Relaxed structures: amorphous SiO2/HfO2 with an oxide layer of 75% B and 25% Na

Each slab has the added oxide between SiO2 below and HfO2 above. Learned potentials melted, quenched and relaxed it. DFT then relaxed only its middle, for up to 12 steps.

A slab (B6Hf24Na2O106Si24), relaxed in r2SCAN:
162
Lattice="10.5 0 0 0 10.5 0 0 0 29" pbc="T T F"
O 0.076 7.246 5.404
O 2.615 6.814 5.58
O 7.717 6.801 5.933
O 3.907 4.44 5.985
O 1.752 9.341 6.046
O 5.443 2.107 6.071
O 6.523 4.466 6.122
O 3.986 0.092 6.23
O 5.176 6.732 6.222
Si 1.427 7.761 6.156
Si 9.23 7.217 6.333
Si 3.738 6.014 6.412
O 6.92 10.473 6.416
Si 5.208 3.607 6.548
O 9.103 8.836 6.519
Si 6.545 5.991 6.689
Si 5.449 0.635 6.75
Si 2.524 10.424 6.978
O 1.488 1.186 7.204
Si 8.323 10.082 7.187
O 9.348 0.839 7.389
O 10.342 3.313 7.418
O 9.539 5.99 7.377
O 1.266 7.563 7.772
Si 0.108 1.765 7.898
O 3.376 6.123 7.997
O 5.057 3.62 8.164
Si 10.142 4.735 8.198
O 6.45 5.825 8.34
O 5.37 0.556 8.369
O 2.964 9.984 8.496
O 7.96 9.428 8.613
O 1.083 5.178 8.809
Si 2.001 6.512 8.769
Si 5.653 4.68 9.227
Si 4.172 0.146 9.375
O 9.1 4.572 9.394
O 0.574 1.827 9.465
O 3.345 1.465 9.888
O 6.693 3.591 9.949
Si 8.229 10.186 10.077
O 7.873 1.285 10.267
O 1.988 7.003 10.31
O 9.775 9.884 10.327
Si 1.826 1.514 10.484
O 4.947 5.225 10.567
O 4.732 9.909 10.655
Si 8.891 4.992 10.927
O 5.599 7.538 10.919
Si 7.411 2.651 11.034
O 7.559 5.875 11.221
O 7.315 9.472 11.199
O 1.533 0.147 11.289
O 10.153 5.92 11.364
Si 5.809 9.018 11.433
Si 5.974 6.104 11.505
O 1.944 2.736 11.556
O 8.671 3.538 11.646
Si 0.943 6.911 11.568
Si 0.115 9.936 11.748
O 0.478 8.352 12.035
O 6.442 2.414 12.334
O 9.839 0.097 12.909
O 1.696 6.288 12.876
Si 2.591 2.728 13.035
O 5.463 8.983 13.001
O 5.729 5.931 13.083
O 3.968 1.934 13.194
B 1.69 5.008 13.313
O 2.848 4.301 13.421
Si 5.534 2.049 13.633
O 0.472 4.423 13.654
O 6.011 0.53 14.003
O 1.375 2.25 14.039
B 5.232 9.905 13.964
B 0.311 3.1 14.075
Na 8.437 0.67 14.347
Na 9.704 6.557 14.392
O 9.589 2.696 14.583
Si 5.949 6.534 14.574
O 7.41 7.379 14.561
O 4.224 9.702 14.848
O 5.72 2.907 14.966
O 4.607 7.332 15.005
B 3.896 8.452 15.325
B 8.979 3.488 15.543
B 7.691 8.388 15.467
O 6.199 5.397 15.654
O 9.522 4.71 15.827
O 8.974 8.765 15.797
O 6.622 8.993 16.054
O 2.879 8.409 16.227
O 8.066 2.976 16.435
Hf 5.996 3.78 16.737
O 4.062 2.614 17.306
O 0.817 0.206 17.508
O 7.877 0.337 17.603
O 0.834 2.927 17.582
O 4.302 5.116 17.587
O 0.997 5.427 17.64
Hf 9.54 9.566 17.618
Hf 9.681 4.344 17.811
O 7.748 5.105 17.845
O 4.375 10.268 17.813
Hf 2.599 3.921 17.923
Hf 2.397 9.37 17.878
Hf 6.285 9.467 17.927
O 0.514 8.275 18.155
O 8.184 8.363 18.504
O 5.804 7.661 18.618
O 6.189 2.598 18.655
Hf 4.362 1.466 18.985
O 2.838 7.774 19.05
Hf 0.791 1.525 19.094
Hf 4.367 6.371 19.114
Hf 7.612 6.528 19.145
Hf 7.826 1.575 19.189
O 9.428 2.785 19.182
Hf 1.042 6.668 19.161
O 2.632 2.615 19.419
O 9.634 5.722 19.509
O 2.493 0.144 19.57
O 9.629 0.186 19.573
O 2.595 5.267 19.633
O 6.153 0.199 19.651
O 6.026 5.389 19.756
O 0.837 1.335 21.289
O 4.328 1.335 21.288
O 7.834 1.331 21.286
O 0.841 6.583 21.27
O 4.324 6.583 21.271
O 7.834 6.577 21.268
O 7.835 4.048 21.472
O 0.836 4.053 21.481
O 4.336 4.054 21.482
O 0.839 9.307 21.471
O 4.334 9.308 21.472
O 7.836 9.303 21.465
Hf 2.585 5.171 21.76
Hf 6.086 5.165 21.755
Hf 9.586 5.164 21.755
Hf 2.586 10.427 21.769
Hf 6.086 10.421 21.764
Hf 9.587 10.421 21.765
Hf 0.836 2.584 22.876
Hf 4.335 2.584 22.875
Hf 7.836 2.582 22.872
Hf 0.838 7.831 22.856
Hf 4.334 7.832 22.857
Hf 7.836 7.829 22.851
O 6.086 1.286 23.241
O 9.585 1.284 23.244
O 2.584 6.538 23.235
O 6.084 6.536 23.222
O 9.587 6.534 23.223
O 2.585 1.288 23.251
O 2.586 3.733 23.294
O 6.089 3.73 23.294
O 9.582 3.729 23.293
O 2.586 8.981 23.288
O 6.088 8.976 23.283
O 9.584 8.974 23.281

A slab (B6Hf24Na2O106Si24), relaxed in r2SCAN:
162
Lattice="10.5 0 0 0 10.5 0 0 0 29" pbc="T T F"
O 3.533 9.895 5.44
O 1.272 0.677 5.529
O 3.287 2.171 5.496
O 3.229 7.18 5.79
O 9.991 2.781 5.883
Si 2.821 0.724 6.043
O 2.45 4.68 6.007
O 9.232 0.253 6.232
O 5.011 3.895 6.184
Si 0.002 1.269 6.29
O 7.404 2.807 6.34
Si 3.462 3.5 6.403
Si 3.416 8.642 6.471
Si 2.376 6.126 6.701
Si 8.826 3.444 6.811
O 8.62 5.064 6.91
O 0.836 6.633 6.863
Si 6.089 3.212 7.187
O 1.993 8.897 7.267
O 4.726 8.61 7.404
O 7.237 9.408 7.358
Si 8.752 9.887 7.532
O 3.221 0.674 7.65
O 6.768 6.92 7.604
O 9.786 8.64 7.704
O 0.48 1.343 7.85
Si 0.744 7.982 7.793
O 5.498 1.942 8.009
O 3.233 3.182 8.002
Si 7.53 5.58 8.026
Si 6.188 8.374 8.022
O 6.457 4.384 8.239
O 3.021 6.167 8.216
O 9.069 2.975 8.353
Si 3.953 1.817 8.551
O 8.807 0.345 8.851
Si 9.789 1.639 8.91
O 1.031 7.433 9.316
O 8.361 5.959 9.364
O 6.124 8.246 9.609
Si 2.417 6.632 9.667
O 3.964 1.709 10.136
O 3.344 7.859 10.341
O 10.201 2.001 10.407
O 2.369 5.507 10.809
Si 8.301 5.977 10.958
O 5.12 10.096 10.995
Si 6.165 8.901 11.061
O 7.688 9.387 11.293
Si 4.855 1.126 11.361
B 2.908 8.442 11.429
O 9.276 4.84 11.521
O 6.791 5.678 11.463
O 6.236 1.902 11.667
O 8.85 7.34 11.665
O 1.611 1.405 11.978
Si 0.087 1.857 11.96
B 8.509 8.585 12.062
O 5.766 7.908 12.269
Si 2.816 5.225 12.406
O 2.409 8.892 12.447
O 4.381 5.71 12.519
O 9.659 0.739 12.602
O 2.95 3.598 12.621
Si 5.843 6.313 12.616
O 4.003 1.151 12.709
O 0.014 3.187 12.919
Si 2.705 2.052 12.964
Si 9.23 4.176 12.986
O 7.958 3.207 13.125
B 8.678 0.016 13.165
Si 6.871 2.03 13.171
O 8.939 9.134 13.232
O 1.881 5.847 13.495
O 7.513 0.574 13.576
Na 0.915 7.918 14.016
O 6.55 6.081 14.065
O 5.768 2.471 14.246
O 9.103 5.306 14.155
O 2.257 1.885 14.509
Na 2.304 4.186 15.092
Si 7.837 5.904 15.054
O 1.266 10.261 15.096
B 2.272 0.711 15.271
O 8.176 7.215 15.895
Hf 6.103 3.15 16.028
O 3.246 0.518 16.157
O 4.419 4.344 16.213
O 7.551 4.692 16.162
B 0.506 9.957 16.226
O 7.701 1.877 16.326
O 10.497 8.71 16.366
O 0.358 0.503 17.138
O 5.166 2.322 17.616
O 10.217 3.031 17.627
O 10.278 6.147 17.568
O 5.047 6.54 17.648
Hf 8.994 7.912 17.626
Hf 8.854 1.308 17.804
O 2.622 2.935 17.834
Hf 8.956 4.588 17.89
O 5.07 9.885 17.902
Hf 3.701 4.772 18.011
O 2.52 6.562 17.994
Hf 3.826 8.192 18.007
Hf 3.448 1.028 18.097
O 9.133 9.804 18.258
O 2.339 9.439 18.354
O 6.932 8.566 18.544
B 6.351 9.841 18.452
O 7.823 3.126 18.696
O 7.964 6.226 18.66
O 6.983 0.553 18.774
Hf 1.026 2.908 19.24
Hf 0.534 10.044 19.175
Hf 0.907 6.221 19.256
Hf 6.149 6.643 19.269
O 1.909 1.117 19.45
Hf 6.1 2.403 19.36
O 5.145 4.589 19.486
O 2.145 4.626 19.555
O 10.384 8.033 19.552
O 9.932 1.29 19.707
O 10.054 4.642 19.709
O 4.552 1.228 19.815
O 4.546 7.932 19.772
O 0.69 2.87 21.402
O 5.938 2.876 21.386
O 0.69 6.373 21.403
O 5.939 6.377 21.382
O 0.688 9.869 21.4
O 5.937 9.879 21.386
O 3.412 2.876 21.584
O 8.664 2.879 21.591
O 3.409 6.376 21.58
O 8.666 6.38 21.591
O 3.41 9.873 21.581
O 8.662 9.882 21.593
Hf 4.529 1.125 21.867
Hf 9.78 1.129 21.887
Hf 4.528 4.628 21.867
Hf 9.781 4.628 21.887
Hf 4.528 8.126 21.864
Hf 9.78 8.131 21.885
Hf 1.949 2.872 22.982
Hf 7.19 2.88 22.974
Hf 1.948 6.373 22.981
Hf 7.19 6.38 22.971
Hf 1.948 9.871 22.98
Hf 7.189 9.881 22.974
O 5.899 1.132 23.343
O 5.897 4.633 23.341
O 5.897 8.13 23.338
O 0.657 1.122 23.355
O 3.099 1.122 23.399
O 8.34 1.132 23.409
O 0.653 4.621 23.36
O 3.096 4.627 23.399
O 8.338 4.63 23.404
O 0.653 8.129 23.359
O 3.097 8.12 23.399
O 8.337 8.132 23.405

A slab (B6Hf24Na2O106Si24), relaxed in r2SCAN:
162
Lattice="10.5 0 0 0 10.5 0 0 0 28" pbc="T T F"
O 6.418 1.572 5.059
O 6.151 4.342 5.085
O 4.098 6.416 5.06
O 1.29 6.825 5.105
O 8.534 3.008 5.232
O 9.166 7.465 5.205
O 7.341 9.453 5.366
O 0.769 2.7 5.631
Si 6.956 3.012 5.629
O 6.619 6.899 5.636
O 4.811 10.078 5.624
O 10.021 4.987 5.694
Si 5.498 5.743 5.693
Si 6.309 0.128 5.819
Si 10.364 6.546 5.835
Si 2.75 7.057 5.799
Si 7.791 7.989 5.919
Si 9.867 3.431 6.04
O 2.774 8.665 6.03
O 2.642 0.963 6.089
Si 3.431 10.082 6.453
Si 2.055 2.389 6.587
O 3.116 3.634 6.608
O 5.06 5.32 7.199
O 2.64 6.227 7.193
O 6.863 2.955 7.262
O 6.517 0.387 7.404
O 10.346 6.828 7.446
O 8.091 8.083 7.527
O 9.66 3.035 7.614
Si 3.524 4.917 7.552
O 1.585 2.335 8.146
O 3.594 10.123 8.059
Si 6.589 1.735 8.289
Si 9.029 7.041 8.366
O 8.13 5.674 8.54
O 4.985 2.217 8.571
Si 0.162 2.614 8.878
O 3.575 4.418 9.13
O 5.929 7.152 9.422
Si 4.812 3.435 9.621
O 6.109 4.388 9.638
Si 6.885 5.781 9.605
Si 3.416 10.263 9.649
O 10.354 1.272 9.783
O 7.073 1.518 9.808
O 9.477 7.586 9.794
O 0.312 3.782 9.942
O 2.902 8.78 10.093
O 4.861 0.057 10.3
O 2.389 0.838 10.311
Na 3.012 5.986 10.71
Si 5.807 1.235 10.868
Si 0.863 0.754 10.984
Si 6.17 7.551 11.026
O 4.902 2.627 11.063
O 7.175 6.246 11.174
Si 10.025 7.031 11.232
O 0.694 9.658 11.224
O 1.166 7.212 11.278
O 9.834 5.481 11.442
Si 1.91 8.631 11.371
O 6.781 8.972 11.436
Si 0.408 4.254 11.54
O 4.71 7.382 11.762
O 1.923 4.521 11.921
O 6.484 0.709 12.215
O 9.289 7.871 12.346
B 7.062 9.979 12.37
O 0.742 1.306 12.474
O 10.134 3.308 12.59
O 2.915 8.687 12.668
B 4.194 8.207 12.765
Na 3.221 3.214 13.183
B 0.192 2.274 13.402
O 7.92 9.795 13.389
Si 8.539 8.3 13.687
O 4.973 8.445 13.83
O 7.18 7.404 13.897
O 1.339 2.554 14.249
O 9.533 1.787 14.307
O 6.927 2.818 14.295
B 5.951 7.627 14.431
B 5.618 2.789 14.727
O 4.93 3.994 14.799
Si 8.415 2.834 14.854
O 9.586 8.22 14.864
O 4.988 1.612 15.031
O 9.03 4.299 15.091
B 1.451 2.816 15.541
O 5.571 7.071 15.57
O 2.625 3.1 16.279
O 8.177 2.309 16.462
O 0.386 2.799 16.484
O 0.551 6.327 16.563
O 5.806 9.753 16.623
O 0.569 9.908 16.596
Hf 4.352 4.575 16.663
O 3.293 6.362 16.696
O 8.526 6.467 16.742
O 3.304 9.769 16.69
O 8.545 9.846 16.734
Hf 9.735 4.864 16.837
Hf 9.855 8.138 16.8
Hf 4.674 0.903 16.89
Hf 9.794 0.929 16.937
Hf 4.533 8.12 16.991
O 5.357 2.89 17.309
O 5.803 5.364 17.668
Hf 7.121 2.653 18.218
Hf 1.891 6.337 18.159
Hf 7.179 9.738 18.176
Hf 1.902 9.854 18.152
Hf 1.816 2.877 18.268
Hf 7.288 6.4 18.273
O 0.814 8.092 18.342
O 0.72 1.117 18.421
O 0.687 4.571 18.395
O 6.031 8.005 18.369
O 6.068 0.914 18.463
O 3.269 1.167 18.517
O 8.383 4.459 18.51
O 8.581 1.114 18.648
O 3.255 4.459 18.575
O 3.292 8.059 18.678
O 8.608 8.135 18.661
O 2.151 2.809 20.308
O 7.401 2.809 20.311
O 2.151 6.312 20.308
O 7.401 6.31 20.31
O 2.152 9.809 20.307
O 7.402 9.808 20.309
O 4.68 2.809 20.506
O 9.929 2.807 20.51
O 4.68 6.308 20.505
O 9.929 6.306 20.508
O 4.68 9.809 20.504
O 9.93 9.807 20.507
Hf 3.569 1.06 20.792
Hf 8.819 1.055 20.795
Hf 3.568 4.559 20.791
Hf 8.817 4.556 20.796
Hf 3.567 8.058 20.79
Hf 8.817 8.056 20.795
Hf 0.905 2.806 21.895
Hf 6.154 2.807 21.895
Hf 0.905 6.306 21.895
Hf 6.154 6.308 21.895
Hf 0.906 9.805 21.894
Hf 6.153 9.808 21.894
O 2.202 1.058 22.264
O 5.009 1.059 22.317
O 7.451 1.057 22.267
O 10.26 1.055 22.32
O 2.2 4.558 22.263
O 5.009 4.559 22.319
O 7.45 4.559 22.269
O 10.26 4.556 22.323
O 2.201 8.059 22.266
O 5.01 8.059 22.317
O 7.45 8.059 22.27
O 10.261 8.056 22.32

A slab (B6Hf24Na2O106Si24), relaxed in r2SCAN:
162
Lattice="10.5 0 0 0 10.5 0 0 0 28" pbc="T T F"
O 2.559 4.74 5.03
O 4.433 6.752 5.044
O 5.259 4.156 5.1
O 10.474 4.151 5.367
Si 4.066 5.213 5.478
O 2.59 8.597 5.477
O 5.133 9.379 5.54
O 5.955 1.586 5.585
O 7.864 3.404 5.778
O 10.284 9.016 5.755
Si 4.122 8.143 5.883
Si 6.244 3.152 5.964
Si 1.242 4.993 5.982
O 0.971 6.608 6.013
O 7.634 10.082 6.041
Si 6.064 0.06 6.198
Si 1.165 8.214 6.184
Si 9.262 3.897 6.442
Si 8.955 9.348 6.68
O 3.843 5.244 7.077
O 9.126 5.378 7.084
O 8.441 7.936 7.254
O 5.896 3.523 7.51
O 1.379 4.453 7.533
O 4.256 7.725 7.481
O 5.434 0.229 7.698
O 9.848 2.943 7.656
O 1.408 8.662 7.717
O 6.817 6.023 7.858
Si 8.358 6.497 7.934
O 9.446 10.3 7.894
Si 3.867 6.323 8.271
Si 0.545 3.571 8.631
Si 6.134 4.733 8.571
O 2.449 6.483 8.939
Si 1.692 7.892 9.117
Si 5.677 0.604 9.22
Si 8.785 0.142 9.345
O 7.278 0.719 9.325
O 4.86 5.504 9.281
O 1.524 2.529 9.376
O 8.687 6.44 9.516
O 7.136 4.174 9.708
O 5.037 1.957 9.829
O 0.06 4.663 9.792
O 0.36 7.47 9.854
O 9.699 1.288 10.005
O 4.907 9.936 10.014
O 2.61 8.695 10.123
Si 10.066 6.142 10.316
O 8.674 9.433 10.446
Si 3.513 9.778 10.83
O 2.532 0.569 10.88
Si 1.947 2.08 10.885
Si 7.247 3.987 11.304
Si 4.738 2.374 11.383
O 3.214 2.937 11.431
Si 9.6 1.84 11.532
O 8.51 3.014 11.597
O 5.795 3.496 11.783
O 0.641 2.244 11.858
O 10.085 6.263 11.94
Si 8.382 9.677 12.034
O 7.52 5.316 12.186
O 4.064 9.276 12.266
O 5.019 1.157 12.423
O 6.804 9.681 12.41
O 9.031 0.628 12.463
O 9.249 8.644 12.909
Si 5.306 10.126 12.934
Si 9.761 7.141 13.303
B 7.967 5.308 13.485
O 8.449 6.477 14.004
O 3.504 3.898 14.076
O 8.078 4.194 14.236
O 0.452 7.18 14.376
O 5.899 3.532 14.456
O 5.152 9.913 14.498
Na 2.613 5.942 14.556
B 7.242 3.215 14.713
B 4.63 3.292 14.666
B 2.763 3.009 14.9
Na 9.199 10.477 14.961
O 1.513 2.863 15.173
O 7.741 2.148 15.328
O 0.906 0.256 15.449
O 3.949 2.322 15.441
O 4.653 6.825 15.367
O 2.431 8.87 15.73
B 2.006 10.174 15.894
Hf 4.578 8.687 15.957
B 5.082 5.86 16.27
Hf 0.618 7.431 16.463
O 4.275 4.884 16.73
O 9.346 8.659 16.686
O 6.37 5.922 16.792
O 1.99 6.144 16.833
O 6.406 8.626 16.764
O 2.735 0.433 16.876
Hf 0.821 1.893 16.921
O 9.576 6.146 16.996
O 9.456 0.788 17.062
O 6.01 0.739 17.206
O 6.047 3.15 17.162
O 9.938 3.249 17.347
Hf 7.886 7.338 17.331
Hf 7.787 2.062 17.42
Hf 4.351 2.12 17.598
O 2.341 3.009 17.72
O 4.223 8.86 17.987
O 0.946 8.673 18.18
Hf 2.771 4.947 18.391
Hf 9.602 9.872 18.439
Hf 6.002 4.658 18.544
Hf 9.548 4.796 18.538
Hf 6.127 9.823 18.539
Hf 2.558 9.808 18.654
O 7.844 3.566 18.767
O 7.897 8.696 18.824
O 0.89 0.692 18.876
O 7.838 0.693 19.015
O 4.402 3.477 19.028
O 7.832 6.054 18.967
O 4.255 0.66 19.069
O 0.868 5.567 19.073
O 4.39 6.041 19.056
O 2.603 4.783 20.669
O 6.104 4.783 20.669
O 9.606 4.783 20.668
O 2.605 10.032 20.671
O 6.103 10.032 20.671
O 9.606 10.032 20.671
O 2.604 2.057 20.863
O 6.104 2.058 20.865
O 9.602 2.058 20.863
O 2.603 7.309 20.861
O 6.104 7.309 20.864
O 9.604 7.308 20.863
Hf 0.852 0.943 21.153
Hf 4.354 0.943 21.154
Hf 7.853 0.943 21.154
Hf 0.853 6.193 21.151
Hf 4.353 6.194 21.151
Hf 7.853 6.194 21.152
Hf 2.604 3.529 22.252
Hf 6.104 3.53 22.253
Hf 9.604 3.53 22.252
Hf 2.604 8.779 22.253
Hf 6.105 8.779 22.254
Hf 9.605 8.779 22.254
O 0.853 4.824 22.626
O 4.353 4.823 22.626
O 7.856 4.823 22.625
O 0.855 10.073 22.628
O 4.354 10.073 22.629
O 7.854 10.072 22.628
O 0.853 2.382 22.675
O 4.354 2.382 22.678
O 7.853 2.381 22.681
O 0.854 7.631 22.677
O 4.353 7.631 22.678
O 7.854 7.631 22.68

A slab (B6Hf24Na2O106Si24), relaxed in r2SCAN:
162
Lattice="10.5 0 0 0 10.5 0 0 0 28" pbc="T T F"
O 8.712 0.802 5.005
O 0.924 1.578 5.12
O 3.571 0.845 5.172
O 9.361 3.34 5.247
O 3.072 6.178 5.161
O 2.744 3.464 5.261
O 8.337 8.736 5.446
O 6.132 10.405 5.403
Si 9.87 1.815 5.585
O 0.664 5.128 5.568
O 4.128 8.732 5.631
Si 2.43 1.911 5.689
O 8.807 6.131 5.656
Si 7.721 10.218 5.749
Si 2.249 4.91 5.809
Si 4.583 10.281 5.93
Si 9.651 4.77 5.991
Si 3.612 7.319 6.217
Si 8.448 7.494 6.487
O 4.711 6.505 7.095
O 9.931 1.533 7.188
O 7.008 7.413 7.181
O 2.352 7.602 7.227
O 2.51 1.845 7.316
O 2.392 4.998 7.434
O 7.852 10.403 7.361
O 4.439 0.126 7.533
O 9.295 4.494 7.563
O 9.434 7.773 7.765
O 7.606 2.42 7.857
O 6.715 4.896 7.945
Si 8.604 1.15 8.042
Si 6.062 6.389 7.956
Si 3.667 1.329 8.335
Si 7.96 3.932 8.316
Si 2.115 6.365 8.266
O 4.771 2.489 8.711
O 0.659 6.376 8.895
Si 9.864 7.247 9.204
O 5.792 6.693 9.509
O 9.04 0.943 9.555
O 2.983 6.538 9.636
O 2.91 0.804 9.666
O 8.211 3.814 9.907
O 8.931 6.183 9.979
O 9.996 8.52 10.165
Si 5.381 2.639 10.277
O 6.649 1.619 10.454
O 5.564 4.237 10.62
O 0.137 4.11 10.758
Si 9.187 4.768 10.763
Si 8.101 1.016 10.864
Si 5.626 5.857 10.888
Si 2.925 1.296 11.22
Si 2.835 6.557 11.262
O 4.359 2.035 11.391
O 8.143 9.977 11.432
O 1.859 2.445 11.568
Si 9.438 8.996 11.615
O 4.375 6.438 11.748
O 2.174 5.194 11.802
O 6.791 6.379 11.847
Si 1.229 3.886 11.931
O 2.18 7.894 11.922
O 8.79 1.917 11.997
O 2.722 0.008 12.18
O 8.873 5.047 12.324
O 0.221 9.678 12.313
O 8.974 7.732 12.505
Si 1.751 9.288 12.707
Si 8.112 6.401 12.757
B 8.267 1.802 13.272
O 0.715 3.847 13.436
O 7.219 2.633 13.564
O 8.736 0.897 14.143
O 7.603 6.46 14.272
Na 5.537 7.777 14.251
O 1.859 9.177 14.313
B 0.496 3.917 14.791
B 7.06 2.976 14.893
B 6.931 5.584 15.11
O 7.287 4.282 15.159
O 10.267 4.991 15.263
O 6.38 9.47 15.517
Na 3.105 1.895 15.65
O 1.002 2.944 15.594
Hf 8.083 0.031 15.802
O 6.777 2.036 15.836
O 5.928 6.099 15.83
O 9.53 9.183 15.966
Hf 0.976 9.29 16.148
B 9.592 5.086 16.466
O 9.126 6.27 16.95
O 1.587 0.519 16.995
O 9.385 1.101 17.112
O 4.416 0.592 17.249
O 4.104 3.486 17.177
O 9.369 3.898 17.175
O 1.632 7.859 17.235
O 4.413 7.615 17.382
Hf 5.547 9.322 17.352
Hf 0.483 2.343 17.479
Hf 5.746 2.296 17.703
O 6.581 4.171 17.747
O 7.049 0.165 17.751
Hf 5.933 6.119 17.876
O 1.228 4.333 17.979
O 7.001 7.95 17.964
Hf 8.783 7.388 18.665
B 0.908 5.365 18.806
Hf 2.956 7.76 18.837
Hf 3.084 0.505 18.882
Hf 8.605 0.656 18.927
O 2.011 2.223 18.9
Hf 3.189 3.971 18.851
Hf 8.261 4.004 18.912
O 7.268 2.25 19.131
O 7.52 5.886 19.247
O 9.439 9.274 19.193
O 9.834 2.346 19.317
O 4.562 5.655 19.258
O 10.141 5.693 19.277
O 2.029 5.952 19.299
O 2.012 9.426 19.276
O 4.592 9.371 19.292
O 4.536 2.293 19.387
O 3.429 0.556 20.995
O 8.681 0.55 20.993
O 3.43 4.044 20.986
O 8.684 4.062 20.985
O 3.435 7.533 20.991
O 8.687 7.561 20.984
O 0.708 0.552 21.2
O 5.954 0.554 21.189
O 0.707 4.055 21.187
O 5.959 4.053 21.173
O 5.96 7.549 21.175
O 0.714 7.556 21.184
Hf 4.838 2.304 21.475
Hf 10.095 2.305 21.478
Hf 4.839 5.799 21.469
Hf 10.094 5.807 21.471
Hf 4.846 9.298 21.473
Hf 10.094 9.302 21.482
Hf 2.179 0.551 22.583
Hf 7.426 0.554 22.574
Hf 2.178 4.051 22.574
Hf 7.423 4.057 22.566
Hf 2.178 7.547 22.576
Hf 7.428 7.552 22.566
O 8.714 2.311 22.94
O 3.468 5.79 22.946
O 8.715 5.811 22.936
O 3.47 9.294 22.94
O 8.718 9.303 22.949
O 1.028 2.305 23.008
O 3.469 2.304 22.951
O 6.276 2.31 22.998
O 1.025 5.805 23.003
O 6.273 5.803 22.995
O 1.03 9.297 23.013
O 6.279 9.3 22.997

A slab (B6Hf24Na2O106Si24), relaxed in r2SCAN:
162
Lattice="10.5 0 0 0 10.5 0 0 0 29" pbc="T T F"
O 4.519 5.859 5.415
O 4.384 8.617 5.516
O 6.736 7.377 5.554
O 4.951 3.143 5.749
O 8.844 5.83 5.892
Si 5.155 7.275 5.938
O 5.227 0.574 5.951
O 8.979 3.137 6.091
O 2.621 10.382 6.204
O 0.638 4.596 6.348
Si 4.517 4.554 6.406
Si 4.161 9.939 6.423
Si 8.043 7.101 6.489
O 8.569 0.456 6.597
Si 9.541 4.578 6.607
O 9.036 8.365 6.551
O 1.422 2.11 6.659
Si 5.426 1.963 6.766
Si 8.461 1.982 7.113
O 3.075 4.313 7.099
Si 1.598 0.597 7.239
Si 1.624 3.633 7.213
O 6.899 2.22 7.332
Si 9.264 9.726 7.387
O 0.322 10.137 7.432
O 5.689 4.797 7.513
O 5.017 7.252 7.564
O 7.51 6.721 7.986
O 4.508 1.939 8.12
O 4.37 9.854 8.062
O 9.303 4.631 8.241
Si 6.006 6.187 8.285
O 9.339 2.092 8.494
O 2.257 0.732 8.717
O 1.1 3.578 8.766
Si 3.866 0.668 8.904
O 8.564 9.489 8.854
Si 10.008 3.449 9.126
O 5.914 6.01 9.891
O 4.313 0.491 10.421
O 7.022 0.599 10.433
Si 8.241 10.011 10.351
O 9.701 3.473 10.682
O 9.541 0.065 11.138
O 7.758 8.708 11.141
Si 5.648 0.802 11.279
O 1.273 9.206 11.292
O 0.994 1.636 11.418
Si 6.088 6.242 11.493
O 1.916 6.467 11.624
O 5.476 2.349 11.709
O 3.308 4.124 11.732
Si 0.538 0.097 11.756
O 5.158 7.541 11.82
Si 0.05 2.888 11.928
O 9.983 7.388 11.899
O 7.572 6.441 12.117
Si 1.035 7.772 12.078
O 5.644 4.915 12.312
Si 8.46 7.79 12.285
Si 4.712 3.611 12.384
Si 2.165 5.059 12.429
O 0.846 4.145 12.509
O 5.638 10.203 12.5
Si 4.98 8.723 12.913
O 9.495 2.365 13.042
O 3.39 8.912 13.141
O 0.645 0.065 13.388
O 1.326 7.952 13.685
O 8.449 8.569 13.689
O 4.479 3.159 13.93
O 2.587 5.399 13.958
O 2.452 1.898 14.067
B 2.61 8.289 14.11
B 9.387 1.641 14.185
O 5.773 8.348 14.251
O 8.329 0.93 14.551
B 3.619 2.372 14.619
Si 1.371 0.809 14.652
Hf 7.124 9.785 14.791
O 0.006 1.714 15.13
B 2.06 5.159 15.226
O 3.052 7.997 15.326
Na 10.23 8.009 15.439
O 5.585 0.414 15.477
O 0.736 5.296 15.518
Na 4.874 6.668 15.672
O 1.936 10.353 15.769
O 3.889 2.048 15.93
O 2.967 4.732 16.169
B 4.685 0.957 16.308
O 7.806 9.025 16.431
O 8.838 3.51 16.765
O 9.783 10.214 16.952
Hf 10.077 5.061 17.15
Hf 9.79 1.691 17.187
Hf 2.89 8.987 17.155
O 9.157 6.742 17.281
B 8.727 9.43 17.343
O 4.41 0.469 17.57
O 1.541 7.633 17.616
O 4.522 7.893 17.613
O 1.287 2.306 17.665
O 7.861 1.501 17.905
Hf 3.036 3.765 17.893
O 5.081 3.116 18.037
Hf 7.198 3.711 18.264
O 6.382 5.552 18.299
O 1.092 4.853 18.421
O 8.564 9.146 18.684
O 2.163 10.052 18.766
O 8.757 4.791 19.018
O 3.475 5.325 19.003
Hf 4.936 6.803 19.179
Hf 8.374 6.813 19.185
Hf 5.019 1.447 19.285
Hf 1.587 6.646 19.305
Hf 1.498 1.168 19.367
O 9.995 1.403 19.356
Hf 8.055 0.405 19.588
O 6.216 10.445 19.679
O 3.134 2.357 19.755
O 6.728 2.57 19.909
O 10.206 7.372 19.877
O 6.657 7.635 19.904
O 3.176 7.721 19.93
O 1.39 1.233 21.521
O 4.882 1.231 21.523
O 8.377 1.231 21.523
O 1.386 6.489 21.497
O 4.879 6.484 21.501
O 8.378 6.486 21.497
O 1.386 3.76 21.706
O 4.882 3.757 21.717
O 8.382 3.757 21.712
O 1.389 9.016 21.695
O 4.891 9.014 21.698
O 8.386 9.014 21.696
Hf 3.133 2.642 22.009
Hf 6.631 2.643 22.01
Hf 10.135 2.645 22.004
Hf 3.138 7.897 21.977
Hf 6.637 7.896 21.979
Hf 10.137 7.899 21.975
Hf 1.385 5.238 23.085
Hf 4.882 5.238 23.093
Hf 8.383 5.237 23.088
Hf 1.389 10.475 23.099
Hf 4.889 10.475 23.102
Hf 8.387 10.475 23.101
O 10.133 6.529 23.447
O 3.135 1.269 23.483
O 6.631 1.271 23.484
O 10.136 1.271 23.474
O 3.13 4.087 23.529
O 6.634 4.09 23.527
O 10.136 4.09 23.522
O 3.131 6.529 23.454
O 6.631 6.53 23.455
O 3.14 9.325 23.513
O 6.641 9.326 23.518
O 10.138 9.327 23.513
